Relaxed point defects in BiLu15O24 (R-3)

Each is one defect in a periodic cell, named by the atoms that it adds and removes. Nearby atoms may have rearranged, and its site needn't be the most stable one. Unless it was free, the lattice is the bulk crystal's, which may come from another functional.

One O vacancy (Bi2Lu30O47, charge +2), loosely relaxed in r2SCAN:
79
Lattice="7.3597 4.2492 -6.0016 -7.3597 4.2492 -6.0016 0 8.4983 6.0016" pbc="T T T"
Bi -0.013 8.527 -11.828
Lu 2.121 9.416 -8.758
O -1.892 7.73 -8.608
Lu -1.833 9.863 -8.606
O 1.722 7.232 -8.467
O 0.255 10.552 -8.486
O -3.567 6.062 -6.815
O -0.329 12.824 -6.823
O 4.017 6.446 -6.704
O -0.234 6.45 -6.515
O 1.938 9.314 -6.489
O -1.67 9.752 -6.492
Lu 1.87 7.125 -6.198
Lu -2.097 7.564 -6.202
Lu 0.276 10.78 -6.206
Lu 1.598 13.916 -6.203
Lu -0.032 4.249 -5.994
Lu -3.894 4.138 -5.784
Lu -1.843 14.055 -5.802
O 1.97 4.992 -5.373
O -4.005 8.525 -5.361
O 2.02 11.964 -5.372
O -5.576 5.394 -4.929
O 0.113 14.909 -4.934
O -1.774 7.367 -4.076
O 1.893 7.514 -4.055
O -0.117 10.605 -4.074
O -0.323 4.32 -3.788
O 5.383 7.531 -3.771
O 3.81 10.283 -3.805
O -3.49 10.886 -3.766
O -3.34 4.227 -3.648
O -2.004 13.555 -3.649
Lu 1.625 5.415 -3.199
Lu -3.483 8.639 -3.201
Lu 1.82 11.406 -3.229
Lu -7.346 8.481 -3.022
Bi 0.003 8.495 -3.014
Lu -1.836 5.576 -2.826
Lu 3.498 8.349 -2.819
Lu -1.637 11.578 -2.8
Lu -0.22 14.704 -2.774
O 2.014 3.446 -2.362
O 3.323 12.748 -2.424
O -5.39 9.307 -2.346
O 3.453 6.122 -2.172
O -3.771 6.703 -2.202
O 0.332 12.651 -2.193
O -1.863 9.457 -1.953
O 1.788 9.615 -1.96
O 0.106 6.411 -1.948
O -0.097 2.012 -1.023
O 5.639 11.72 -1
O -5.761 11.918 -0.964
O -2.023 5.063 -0.672
O 4.02 8.474 -0.651
O -2.011 11.987 -0.647
Lu 3.738 12.777 -0.368
Lu 1.869 2.947 -0.22
Lu -3.675 6.399 0
Lu 3.654 6.392 0.037
Lu -1.577 3.197 0.099
Lu -0.234 6.256 0.204
Lu 2.089 9.422 0.202
Lu -1.851 9.858 0.198
O 1.665 7.269 0.545
O -1.906 7.682 0.513
O 0.236 10.569 0.504
O 0.332 4.192 0.765
O -3.937 10.42 0.776
O 3.599 10.935 0.776
O -0.256 6.403 2.497
O 1.926 9.334 2.492
O -1.682 9.74 2.482
Lu 1.802 7.18 2.814
Lu -2.063 7.571 2.782
Lu 0.243 10.756 2.791
Lu -3.658 10.628 2.971
Lu 3.678 10.623 2.986

One O vacancy (Bi2Lu30O47, charge +1, atomic moments summing to 0.6 μB), loosely relaxed in r2SCAN:
79
Lattice="7.3597 4.2492 -6.0016 -7.3597 4.2492 -6.0016 0 8.4983 6.0016" pbc="T T T"
Bi -0.054 8.545 -11.901
Lu -1.83 9.844 -8.699
O 1.705 7.239 -8.472
O -1.908 7.695 -8.542
O 0.248 10.563 -8.483
O -3.58 6.058 -6.807
O -0.326 12.832 -6.815
O 3.975 6.508 -6.729
O -0.233 6.441 -6.511
O 1.928 9.321 -6.495
O -1.669 9.747 -6.529
Lu 1.86 7.138 -6.202
Lu -2.097 7.562 -6.213
Lu 0.266 10.785 -6.21
Lu -0.027 4.249 -5.998
Lu -3.9 4.128 -5.788
Lu -1.842 14.055 -5.792
O 1.975 4.999 -5.372
O -4.005 8.522 -5.37
O 2.02 11.967 -5.37
O -5.587 5.399 -4.934
O 0.108 14.91 -4.939
O -1.77 7.357 -4.074
O 1.885 7.525 -4.055
O -0.117 10.604 -4.071
O -0.321 4.327 -3.794
O 3.792 10.291 -3.808
O -3.465 10.868 -3.788
O 5.375 7.611 -3.713
O -3.345 4.224 -3.63
O -2.014 13.543 -3.64
Lu 1.63 5.419 -3.206
Lu -3.476 8.628 -3.211
Lu 1.827 11.424 -3.223
Lu -7.349 8.489 -3.011
Bi -0.001 8.497 -3.008
Lu -5.253 5.169 -2.775
Lu -1.84 5.568 -2.812
Lu 3.487 8.361 -2.808
Lu -1.637 11.571 -2.791
Lu -0.231 14.714 -2.786
O 2.018 3.451 -2.365
O -5.383 9.27 -2.366
O 3.33 12.753 -2.383
O 3.461 6.124 -2.192
O -3.77 6.696 -2.205
O 0.325 12.659 -2.197
O 1.776 9.627 -1.954
O 0.11 6.405 -1.945
O -1.869 9.451 -1.945
O -0.123 2.097 -1.046
O 5.586 11.653 -1.033
O -5.552 11.824 -1.023
O -2.021 5.055 -0.652
O 4.016 8.476 -0.647
O -2.003 11.981 -0.639
Lu 3.801 12.813 -0.302
Lu 1.854 2.945 -0.213
Lu -5.744 9.692 -0.21
Lu -3.682 6.399 -0.005
Lu 3.667 6.384 0.018
Lu -1.598 3.167 0.15
Lu -0.233 6.254 0.211
Lu 2.087 9.421 0.208
Lu -1.852 9.853 0.208
O 1.674 7.262 0.52
O -1.908 7.677 0.51
O 0.236 10.57 0.502
O 0.328 4.194 0.782
O -3.918 10.392 0.809
O 3.586 10.935 0.789
O -0.247 6.416 2.501
O 1.914 9.328 2.492
O -1.675 9.735 2.495
Lu 1.834 7.161 2.812
Lu -2.076 7.568 2.784
Lu 0.244 10.765 2.786
Lu -3.66 10.628 2.992
Lu 3.675 10.614 2.995

One Lu vacancy (Bi2Lu29O48, charge -3), relaxed in r2SCAN:
79
Lattice="7.3597 4.2492 -6.0016 -7.3597 4.2492 -6.0016 0 8.4983 6.0016" pbc="T T T"
Lu -3.673 6.363 -8.964
O 1.643 7.242 -8.502
O -1.874 7.693 -8.522
O 0.222 10.565 -8.453
O -3.598 6.236 -6.852
O 3.908 6.591 -6.812
O -0.333 12.821 -6.817
O -0.235 6.432 -6.502
O 1.929 9.311 -6.51
O -1.694 9.752 -6.494
Lu 1.867 7.131 -6.24
Lu -5.46 7.16 -6.213
Lu -2.104 7.56 -6.22
Lu 0.25 10.763 -6.228
Bi -7.202 4.259 -5.909
Lu 5.742 7.291 -5.812
Lu -1.82 14.08 -5.802
O 1.989 5.012 -5.38
O 1.977 11.905 -5.385
O -4.022 8.563 -5.347
O 5.406 5.256 -4.914
O 0.121 14.834 -4.906
O -5.742 5.565 -4.83
O -1.753 7.371 -4.061
O 1.897 7.549 -4.078
O -0.113 10.571 -4.054
O -0.313 4.345 -3.806
O 3.78 10.313 -3.807
O -3.457 10.871 -3.794
O 5.377 7.752 -3.64
O -2.024 13.535 -3.643
O -3.317 4.188 -3.325
Lu 1.633 5.427 -3.237
Lu -3.471 8.628 -3.219
Lu 1.851 11.451 -3.227
Lu -7.337 8.474 -3.018
Bi -0.009 8.5 -2.993
Lu -5.202 5.145 -2.825
Lu -1.848 5.55 -2.786
Lu 5.515 5.61 -2.789
Lu 3.481 8.385 -2.796
Lu -1.642 11.577 -2.768
Lu -0.251 14.712 -2.779
O 2.004 3.474 -2.422
O -5.365 9.244 -2.391
O 3.359 12.74 -2.359
O 3.444 6.153 -2.195
O -3.757 6.73 -2.188
O 0.349 12.676 -2.225
O -1.869 9.415 -1.956
O 0.137 6.388 -1.935
O 1.783 9.655 -1.942
O -0.084 2.067 -1.067
O 5.605 11.609 -1.061
O -5.784 11.707 -1.142
O -1.876 11.892 -0.696
O -2.014 5.045 -0.61
O 4.023 8.489 -0.641
Lu -5.716 9.711 -0.216
Lu 3.908 12.873 -0.218
Lu -3.673 6.398 -0.008
Lu 3.68 6.389 0.009
Lu -0.056 12.736 -0.01
Lu -0.248 6.22 0.214
Lu 2.106 9.442 0.223
Lu -1.907 9.916 0.2
O 1.671 7.274 0.49
O -1.894 7.673 0.497
O 0.277 10.572 0.53
O 0.32 4.174 0.78
O 3.601 10.942 0.793
O -3.93 10.091 0.851
O -0.25 6.406 2.47
O 1.925 9.324 2.488
O -1.657 9.75 2.496
Lu 1.827 7.148 2.795
Lu -2.078 7.598 2.792
Lu 0.252 10.778 2.778
Lu -3.707 10.636 2.927

One Lu vacancy (Bi2Lu29O48, charge -2, atomic moments summing to 0.9 μB), relaxed in r2SCAN:
79
Lattice="7.3597 4.2492 -6.0016 -7.3597 4.2492 -6.0016 0 8.4983 6.0016" pbc="T T T"
Lu -3.674 6.361 -8.959
Lu -0.251 6.227 -8.768
Lu -1.823 9.852 -8.774
O 1.65 7.23 -8.486
O -1.885 7.692 -8.516
O 0.235 10.581 -8.447
O -3.602 6.213 -6.844
O 3.924 6.582 -6.775
O -0.327 12.844 -6.795
O -0.234 6.434 -6.501
O 1.927 9.313 -6.514
O -1.688 9.747 -6.501
Lu -5.45 7.132 -6.212
Lu 1.868 7.135 -6.224
Lu -2.108 7.551 -6.212
Lu 0.253 10.769 -6.216
Bi -7.275 4.26 -5.956
Lu -1.841 14.082 -5.796
O 1.999 5.01 -5.366
O 1.976 11.921 -5.381
O -4.032 8.548 -5.344
O 5.554 5.195 -4.945
O -5.838 5.468 -4.854
O 0.091 14.966 -4.921
O -1.757 7.375 -4.056
O 1.888 7.544 -4.067
O -0.106 10.569 -4.049
O -0.315 4.338 -3.806
O 3.79 10.31 -3.811
O -3.457 10.876 -3.803
O 5.383 7.721 -3.658
O -2.007 13.544 -3.659
O -3.331 4.186 -3.323
Lu 1.627 5.422 -3.224
Lu -3.473 8.633 -3.212
Lu 1.855 11.449 -3.222
Lu -7.334 8.483 -3.01
Bi -0.014 8.499 -2.984
Lu -5.215 5.127 -2.815
Lu -1.856 5.546 -2.796
Lu 3.482 8.378 -2.807
Lu -1.638 11.578 -2.772
O 1.988 3.46 -2.39
O -5.363 9.277 -2.364
O 3.38 12.723 -2.334
O 3.459 6.138 -2.209
O -3.776 6.727 -2.201
O 0.356 12.689 -2.233
O -1.876 9.422 -1.954
O 0.13 6.384 -1.936
O 1.791 9.651 -1.947
O -5.863 11.734 -1.155
O -0.083 2 -1.065
O 5.676 11.676 -1.04
O -1.876 11.901 -0.702
O -2.012 5.046 -0.613
O 4.029 8.487 -0.65
Lu -5.725 9.72 -0.206
Lu 3.903 12.889 -0.217
Lu -3.676 6.403 -0.014
Lu 3.68 6.379 0.001
Lu -0.054 12.736 -0.013
Lu -1.599 3.068 0.191
Lu -0.248 6.219 0.207
Lu 2.107 9.443 0.213
Lu -1.919 9.928 0.196
O 1.672 7.273 0.493
O -1.894 7.677 0.498
O 0.275 10.569 0.527
O 0.327 4.16 0.778
O 3.612 10.948 0.78
O -3.944 10.107 0.858
O -0.251 6.403 2.465
O 1.933 9.326 2.481
O -1.659 9.752 2.493
Lu 1.831 7.158 2.772
Lu -2.071 7.602 2.771
Lu 0.251 10.772 2.76
Lu -3.702 10.635 2.932

One interstitial O atom (Bi2Lu30O49, charge -2), relaxed in r2SCAN:
81
Lattice="7.3597 4.2492 -6.0016 -7.3597 4.2492 -6.0016 0 8.4983 6.0016" pbc="T T T"
Lu -0.245 6.239 -8.801
Lu 2.079 9.417 -8.801
Lu -1.837 9.84 -8.8
O 1.684 7.248 -8.517
O -1.926 7.665 -8.516
O 0.239 10.582 -8.516
O -3.584 6.034 -6.816
O 3.925 6.625 -6.816
O -0.343 12.834 -6.816
O -0.223 6.478 -6.527
O 1.86 9.315 -6.527
O -1.638 9.701 -6.526
Lu 1.862 7.159 -6.203
Lu -2.091 7.556 -6.203
Lu 0.229 10.78 -6.203
Lu -0.006 4.301 -5.995
Lu -3.633 10.602 -5.995
Lu 3.637 10.592 -5.996
O 1.994 5.043 -5.386
O -3.991 8.498 -5.386
O 1.995 11.954 -5.386
O 5.493 5.21 -4.956
O -5.595 5.384 -4.957
O 0.1 14.901 -4.956
O -1.807 7.318 -4.05
O 1.925 7.523 -4.05
O -0.118 10.654 -4.051
O -0.336 4.356 -3.808
O 3.755 10.28 -3.808
O -3.421 10.859 -3.808
O -3.355 4.222 -3.644
O 5.379 7.731 -3.644
O -2.026 13.541 -3.643
Lu 0.261 2.312 -3.224
Lu 1.656 5.432 -3.23
Lu -3.485 8.596 -3.23
Lu -5.488 11.364 -3.224
Lu 1.827 11.467 -3.229
Lu 5.226 11.817 -3.223
Lu -1.846 5.547 -2.798
Lu 3.478 8.377 -2.798
Lu -1.635 11.572 -2.798
Bi -0.001 8.499 -2.728
O 2.034 3.458 -2.368
O -5.383 9.256 -2.369
O 3.348 12.781 -2.368
O 3.481 6.114 -2.203
O -3.807 6.674 -2.204
O 0.324 12.707 -2.204
O 0.122 6.278 -1.998
O -1.986 9.501 -1.999
O 1.861 9.717 -1.998
O -0.107 2.116 -1.056
O 5.579 11.596 -1.055
O -5.474 11.781 -1.056
O -2.028 5.068 -0.631
O 3.983 8.457 -0.631
O -1.957 11.969 -0.631
O 0 8.498 -0.519
Lu 1.838 2.958 -0.21
Lu -5.716 9.676 -0.211
Lu 3.877 12.858 -0.209
Lu -1.613 3.112 0.203
Lu -0.268 6.427 0.166
Lu 1.927 9.302 0.166
Lu -1.661 9.765 0.165
Lu 5.468 9.795 0.203
Lu -3.859 12.587 0.203
O 1.798 7.055 0.592
O -2.149 7.661 0.592
O 0.348 10.777 0.592
O 0.326 4.18 0.793
O -3.905 10.375 0.795
O 3.575 10.94 0.794
O -0.256 6.465 2.489
O 1.888 9.293 2.488
O -1.634 9.736 2.488
Lu -0.006 4.276 2.967
Lu -3.654 10.613 2.967
Lu 3.658 10.605 2.967
Bi -0.001 8.498 5.974

One interstitial Lu atom (Bi2Lu31O48, charge +3), loosely relaxed in r2SCAN:
81
Lattice="7.3597 4.2492 -6.0016 -7.3597 4.2492 -6.0016 0 8.4983 6.0016" pbc="T T T"
Bi -0.001 8.498 -11.959
Lu -3.648 6.398 -8.961
Lu 3.641 6.389 -8.961
Lu 0.005 12.707 -8.961
Lu -0.244 6.224 -8.768
Lu 2.09 9.425 -8.768
Lu -1.849 9.846 -8.768
O 1.66 7.268 -8.469
O -1.897 7.675 -8.469
O 0.234 10.552 -8.469
O -3.614 6.05 -6.798
O 3.926 6.593 -6.797
O -0.315 12.853 -6.797
O -0.246 6.444 -6.426
O 1.901 9.313 -6.426
O -1.657 9.738 -6.426
Lu 1.894 7.097 -6.258
Lu -2.163 7.558 -6.259
Lu 0.266 10.841 -6.258
Lu -0.017 4.259 -5.982
Lu -3.663 10.632 -5.982
Lu 3.677 10.604 -5.982
Lu -3.939 4.166 -5.766
Lu 5.72 7.254 -5.765
Lu -1.784 14.075 -5.765
O 1.984 4.97 -5.357
O -4.049 8.544 -5.358
O 2.062 11.981 -5.357
O 5.48 5.203 -4.906
O -5.595 5.4 -4.906
O 0.113 14.893 -4.905
O -1.876 7.282 -4.109
O 1.986 7.483 -4.107
O -0.113 10.728 -4.107
Bi -0.002 8.498 -3.902
O -0.305 4.31 -3.768
O 3.78 10.329 -3.769
O -3.475 10.856 -3.769
O -3.358 4.231 -3.613
O 5.373 7.726 -3.611
O -2.019 13.538 -3.611
Lu 1.645 5.412 -3.201
Lu -3.497 8.616 -3.201
Lu 1.851 11.465 -3.2
Lu -1.866 5.535 -2.771
Lu 3.497 8.366 -2.771
Lu -1.635 11.593 -2.771
O 2.014 3.459 -2.354
O -5.372 9.273 -2.353
O 3.357 12.763 -2.354
O 3.449 6.143 -2.157
O -3.766 6.688 -2.157
O 0.315 12.663 -2.157
O 0.071 6.592 -1.978
O -1.685 9.388 -1.981
O 1.616 9.514 -1.976
O -0.112 2.065 -1.071
O 5.626 11.618 -1.071
O -5.516 11.81 -1.071
Lu 0.001 8.498 -0.971
O -1.992 5.017 -0.601
O 4.011 8.515 -0.601
O -2.021 11.963 -0.602
Lu 1.845 2.912 -0.205
Lu -5.761 9.692 -0.205
Lu 3.914 12.89 -0.205
Lu -0.241 5.975 0.326
Lu 2.305 9.552 0.325
Lu -2.066 9.967 0.325
O 1.527 7.37 0.408
O -1.74 7.74 0.407
O 0.212 10.385 0.408
O 0.324 4.034 0.86
O -4.028 10.448 0.859
O 3.702 11.011 0.861
O -0.25 6.373 2.473
O 1.965 9.344 2.473
O -1.716 9.778 2.472
Lu 1.827 7.157 2.808
Lu -2.075 7.587 2.808
Lu 0.248 10.75 2.809

One interstitial Lu atom (Bi2Lu31O48, charge +2, atomic moments summing to 0.9 μB), loosely relaxed in r2SCAN:
81
Lattice="7.3597 4.2492 -6.0016 -7.3597 4.2492 -6.0016 0 8.4983 6.0016" pbc="T T T"
Bi -0.001 8.498 -11.961
Lu -3.656 6.398 -8.958
Lu 3.647 6.382 -8.959
Lu 0.009 12.715 -8.959
Lu -0.25 6.215 -8.763
Lu 2.101 9.424 -8.763
Lu -1.854 9.856 -8.764
O 1.66 7.26 -8.469
O -1.902 7.679 -8.469
O 0.24 10.555 -8.469
O -3.611 6.055 -6.789
O 3.921 6.593 -6.79
O -0.311 12.848 -6.789
O -0.261 6.39 -6.466
O 1.954 9.326 -6.466
O -1.695 9.778 -6.466
Lu 1.882 7.103 -6.254
Lu -2.15 7.566 -6.255
Lu 0.267 10.827 -6.254
Lu -3.927 4.162 -5.756
Lu 5.717 7.267 -5.756
Lu -1.794 14.066 -5.755
O 1.982 4.978 -5.356
O -4.04 8.541 -5.357
O 2.056 11.975 -5.356
O 5.483 5.202 -4.908
O -5.598 5.398 -4.907
O 0.112 14.895 -4.907
O -1.888 7.26 -4.092
O 2.014 7.484 -4.091
Bi -0.001 8.498 -4.125
O -0.129 10.751 -4.091
O -0.31 4.293 -3.778
O 3.796 10.333 -3.779
O -3.487 10.868 -3.78
O -3.357 4.224 -3.602
O 5.378 7.73 -3.601
O -2.024 13.54 -3.6
Lu 1.637 5.416 -3.185
Lu -3.489 8.621 -3.185
Lu 1.851 11.457 -3.184
Lu -1.851 5.524 -2.758
Lu 3.5 8.385 -2.757
Lu -1.653 11.586 -2.757
O 2.014 3.459 -2.35
O -5.372 9.273 -2.349
O 3.357 12.763 -2.349
O 3.443 6.147 -2.163
O -3.76 6.691 -2.162
O 0.314 12.656 -2.162
O 0.089 6.443 -1.891
O -1.827 9.448 -1.89
O 1.734 9.605 -1.89
Lu -0.001 8.498 -1.217
O -0.115 2.075 -1.065
O 5.619 11.61 -1.064
O -5.506 11.808 -1.065
O -2.011 5.008 -0.587
O 4.027 8.502 -0.587
O -2.018 11.985 -0.586
Lu 1.846 2.92 -0.2
Lu -5.754 9.689 -0.199
Lu 3.907 12.885 -0.199
Lu -3.666 6.375 0.015
Lu 3.671 6.386 0.015
Lu -0.008 12.733 0.016
Lu -0.247 6.012 0.32
Lu 2.277 9.529 0.322
Lu -2.032 9.954 0.321
O 1.527 7.384 0.391
O -1.73 7.732 0.391
O 0.201 10.379 0.391
O 0.324 4.048 0.864
O -4.016 10.442 0.865
O 3.691 11.004 0.867
O -0.242 6.388 2.498
O 1.948 9.343 2.499
O -1.706 9.763 2.498
Lu 1.824 7.161 2.811
Lu -2.07 7.587 2.812
Lu 0.246 10.746 2.812

One interstitial Bi atom (Bi3Lu30O48, charge +5), loosely relaxed in r2SCAN:
81
Lattice="7.3597 4.2492 -6.0016 -7.3597 4.2492 -6.0016 0 8.4983 6.0016" pbc="T T T"
Bi -0.002 8.5 -11.976
Lu -3.681 6.374 -8.972
Lu 3.679 6.374 -8.971
Lu 0.001 12.747 -8.973
Lu -0.246 6.267 -8.723
Lu 2.054 9.402 -8.722
Lu -1.811 9.825 -8.722
O 1.696 7.229 -8.425
O -1.949 7.662 -8.425
O 0.249 10.603 -8.425
O -3.694 6.008 -6.779
O 4.004 6.545 -6.778
O -0.311 12.942 -6.779
O -0.23 6.515 -6.382
O 1.83 9.291 -6.382
O -1.604 9.689 -6.384
Lu 1.998 7.043 -6.245
Lu -2.259 7.496 -6.245
Lu 0.262 10.954 -6.244
Lu -0.001 4.248 -5.973
Lu -3.681 10.624 -5.973
Lu 3.68 10.622 -5.974
Lu -3.93 4.12 -5.746
Lu 5.757 7.284 -5.745
Lu -1.831 14.091 -5.746
O 2.02 4.985 -5.347
O -4.054 8.504 -5.349
O 2.032 12.006 -5.347
O 5.713 5.105 -4.916
O -5.796 5.246 -4.917
O 0.082 15.143 -4.917
Bi -0.001 8.498 -4.531
O -1.834 7.332 -4.037
O 1.924 7.494 -4.036
O -0.093 10.669 -4.036
O -0.324 4.286 -3.781
O 3.808 10.326 -3.782
O -3.486 10.882 -3.781
O -3.411 4.249 -3.635
O 5.384 7.67 -3.633
O -1.975 13.576 -3.634
Lu 1.646 5.388 -3.171
Lu -3.517 8.626 -3.172
Lu 1.871 11.48 -3.17
Lu -1.874 5.516 -2.773
Lu 3.519 8.369 -2.773
Lu -1.65 11.611 -2.772
O 1.971 3.421 -2.311
O -5.383 9.328 -2.311
O 3.411 12.745 -2.311
O 3.489 6.113 -2.165
O -3.812 6.668 -2.165
O 0.321 12.713 -2.165
O 0.091 6.33 -1.907
O -1.922 9.501 -1.91
O 1.831 9.663 -1.907
Bi -0.001 8.497 -1.419
O -0.083 1.854 -1.031
O 5.793 11.749 -1.029
O -5.715 11.89 -1.028
O -2.032 4.99 -0.596
O 4.053 8.494 -0.597
O -2.024 12.012 -0.596
Lu 1.828 2.905 -0.198
Lu -5.756 9.71 -0.2
Lu 3.927 12.879 -0.199
Lu -0.262 6.042 0.303
Lu 2.258 9.499 0.303
Lu -1.996 9.952 0.301
O 1.606 7.303 0.44
O -1.837 7.704 0.437
O 0.231 10.486 0.437
O 0.31 4.054 0.835
O -4.003 10.452 0.835
O 3.692 10.989 0.835
O -0.248 6.393 2.482
O 1.946 9.336 2.482
O -1.7 9.765 2.48
Lu 1.814 7.173 2.774
Lu -2.055 7.591 2.774
Lu 0.241 10.731 2.774

One interstitial Bi atom (Bi3Lu30O48, charge +3), loosely relaxed in r2SCAN:
81
Lattice="7.3597 4.2492 -6.0016 -7.3597 4.2492 -6.0016 0 8.4983 6.0016" pbc="T T T"
Bi -0.001 8.498 -11.978
Lu -3.68 6.374 -8.972
Lu 3.679 6.374 -8.975
Lu 0.001 12.746 -8.972
Lu -0.244 6.243 -8.757
Lu 2.074 9.416 -8.758
Lu -1.833 9.836 -8.758
O 1.687 7.247 -8.434
O -1.928 7.662 -8.435
O 0.239 10.584 -8.437
O -3.665 6.013 -6.804
O 3.982 6.568 -6.804
O -0.322 12.917 -6.804
O -0.228 6.524 -6.356
O 1.819 9.291 -6.357
O -1.595 9.681 -6.357
Lu 1.99 7.049 -6.256
Lu -2.253 7.499 -6.259
Lu 0.261 10.954 -6.262
Lu -0.002 4.249 -5.971
Lu -3.68 10.623 -5.973
Lu 3.679 10.623 -5.971
Lu -3.931 4.137 -5.749
Lu 5.74 7.273 -5.749
Lu -1.812 14.084 -5.748
O 2.006 4.99 -5.363
O -4.043 8.514 -5.363
O 2.034 11.991 -5.362
O 5.499 5.191 -4.885
O -5.616 5.389 -4.885
O 0.115 14.915 -4.883
Bi -0.001 8.494 -4.526
O -1.837 7.312 -4.047
O 1.941 7.503 -4.044
O -0.108 10.679 -4.048
O -0.309 4.302 -3.785
O 3.787 10.33 -3.786
O -3.479 10.861 -3.786
O -3.369 4.225 -3.601
O 5.385 7.719 -3.6
O -2.017 13.551 -3.599
Lu 1.661 5.395 -3.191
Lu -3.52 8.611 -3.191
Lu 1.86 11.489 -3.189
Lu -1.864 5.506 -2.76
Lu 3.522 8.381 -2.758
Lu -1.661 11.607 -2.757
O 2.016 3.448 -2.347
O -5.382 9.276 -2.346
O 3.365 12.772 -2.345
O 3.481 6.131 -2.156
O -3.791 6.665 -2.156
O 0.309 12.697 -2.157
O 0.105 6.327 -1.903
O -1.931 9.49 -1.907
O 1.826 9.677 -1.903
Bi 0 8.497 -1.423
O -0.115 2.083 -1.061
O 5.611 11.605 -1.06
O -5.499 11.804 -1.06
O -2.034 5.007 -0.584
O 4.038 8.484 -0.583
O -2.008 12.006 -0.585
Lu 1.811 2.91 -0.197
Lu -5.744 9.723 -0.198
Lu 3.933 12.86 -0.197
Lu -0.264 6.046 0.318
Lu 2.254 9.498 0.319
Lu -1.994 9.951 0.317
O 1.604 7.303 0.424
O -1.837 7.705 0.423
O 0.232 10.485 0.423
O 0.319 4.082 0.857
O -3.984 10.429 0.856
O 3.663 10.983 0.859
O -0.243 6.41 2.491
O 1.93 9.331 2.491
O -1.688 9.753 2.49
Lu 1.832 7.156 2.81
Lu -2.077 7.585 2.811
Lu 0.246 10.753 2.81

O in place of one Lu atom (Bi2Lu29O49, charge +1), loosely relaxed in r2SCAN:
80
Lattice="7.3597 4.2492 -6.0016 -7.3597 4.2492 -6.0016 0 8.4983 6.0016" pbc="T T T"
Lu -1.804 9.826 -8.764
Lu -0.27 6.224 -8.746
O 1.64 7.2 -8.462
O -1.967 7.646 -8.453
O 0.251 10.574 -8.455
O -3.44 5.863 -6.847
O -0.314 12.863 -6.791
O 3.921 6.558 -6.723
O -0.219 6.435 -6.487
O 1.933 9.318 -6.516
O -1.671 9.73 -6.503
O -3.285 4.522 -6.19
Lu -5.513 7.095 -6.164
Lu 1.874 7.163 -6.195
Lu -2.034 7.594 -6.163
Lu 0.266 10.778 -6.216
Bi -7.337 4.242 -5.987
Lu 0.046 4.279 -5.957
Lu 5.743 7.324 -5.806
O -3.996 8.432 -5.389
O 1.976 11.95 -5.371
O 2.002 5.004 -5.329
O 5.698 5.105 -4.961
O -5.896 5.318 -4.91
O 0.05 15.106 -4.934
O -0.121 10.569 -4.057
O -1.733 7.399 -4.025
O 1.816 7.535 -4.022
O -3.476 10.871 -3.854
O -0.294 4.309 -3.772
O 3.786 10.305 -3.813
O 5.383 7.674 -3.679
O -1.999 13.555 -3.721
O -3.331 4.164 -3.268
Lu 1.635 5.398 -3.167
Lu -3.47 8.646 -3.197
Lu 1.849 11.451 -3.214
Lu -7.342 8.471 -3
Bi 0.005 8.494 -2.929
Lu -1.653 11.575 -2.886
Lu -5.221 5.101 -2.806
Lu -1.861 5.539 -2.779
Lu 3.483 8.365 -2.825
O -5.367 9.312 -2.359
O 2.04 3.39 -2.283
O 3.374 12.706 -2.302
O 3.479 6.113 -2.231
O -3.781 6.731 -2.211
O 0.277 12.646 -2.182
O 1.803 9.653 -1.967
O 0.131 6.37 -1.924
O -1.935 9.583 -1.916
O -5.992 11.771 -1.179
O -0.096 1.889 -1.046
O 5.732 11.742 -1.017
O 4.008 8.468 -0.661
O -2.095 12.317 -0.701
O -2.012 5.041 -0.598
Lu -5.722 9.73 -0.211
Lu 3.895 12.897 -0.219
Lu -3.69 6.4 -0.014
Lu 3.658 6.352 -0.031
Lu -0.262 6.196 0.206
Lu 2.071 9.422 0.167
Lu -1.945 9.846 0.24
Lu 5.501 9.814 0.16
O 1.656 7.255 0.483
O -1.896 7.697 0.498
O 0.184 10.593 0.47
O 0.351 4.107 0.758
O -3.942 10.176 0.844
O 3.596 10.937 0.753
O 1.913 9.332 2.436
O -0.271 6.376 2.45
O -1.663 9.725 2.502
Lu 1.8 7.158 2.741
Lu -2.081 7.576 2.774
Lu 0.229 10.741 2.765
Lu -3.712 10.623 2.95
Lu 3.672 10.605 2.908
